Relaxed structures from a DFT study of a free-standing (001) film of 8 cation layers cut from polar orthorhombic (Pca21) Hf0.5Zr0.5O2; polar axis c, Hf and Zr in alternate planes, in-plane lattice relaxed, with areas as cut, bare, faces named by its polarization as cut

They can include metastable forms, forms that only their symmetry keeps from distorting, and reference structures, such as a clean host or a free molecule. Many lattices were held, and may come from another functional. Learned potentials proposed many of the starting structures, and made any amorphous part.

A film (8 Hf, 32 O and 8 Zr atoms), relaxed in r2SCAN+rVV10 with the lattice free:
48
Lattice="5.1294 0.3283 0 0.3335 5.1304 0 0 0 34.3" pbc="T T F"
O 1.385 2.613 7.005
O 4.073 5.347 7.006
Zr 5.293 4.143 8.001
Hf 2.564 1.416 8.063
O 3.941 2.767 8.827
O 1.516 5.193 8.835
O 1.36 2.585 9.647
O 4.068 5.347 9.652
Hf 5.145 1.588 10.456
Zr 2.734 3.995 10.474
O 3.606 2.442 11.459
O 1.176 4.846 11.48
O 0.827 2.061 12.294
O 3.528 4.797 12.311
Hf 1.645 0.506 13.325
Zr 4.386 3.231 13.305
O 3.046 1.879 14.177
O 0.636 4.304 14.188
O 0.447 1.682 14.858
O 3.167 4.435 14.868
Hf 4.235 0.68 15.722
Zr 1.828 3.087 15.74
O 2.678 1.512 16.741
O 5.379 4.247 16.759
O 5.047 1.479 17.542
O 2.618 3.886 17.56
Zr 3.468 2.311 18.561
Hf 1.061 4.718 18.579
O 2.13 0.963 19.433
O 4.849 3.717 19.443
O 4.661 1.094 20.113
O 2.251 3.519 20.124
Zr 0.91 2.169 20.996
Hf 3.651 4.893 20.976
O 1.769 0.603 21.989
O 4.47 3.338 22.006
O 4.121 0.554 22.82
O 1.69 2.958 22.841
Zr 2.563 1.404 23.826
Hf 5.281 4.139 23.844
O 1.562 5.183 24.647
O 3.936 2.814 24.653
O 1.355 2.632 25.473
O 4.113 5.337 25.465
Hf 2.732 3.984 26.237
Zr 5.132 1.586 26.299
O 3.912 2.788 27.295
O 1.556 5.184 27.294
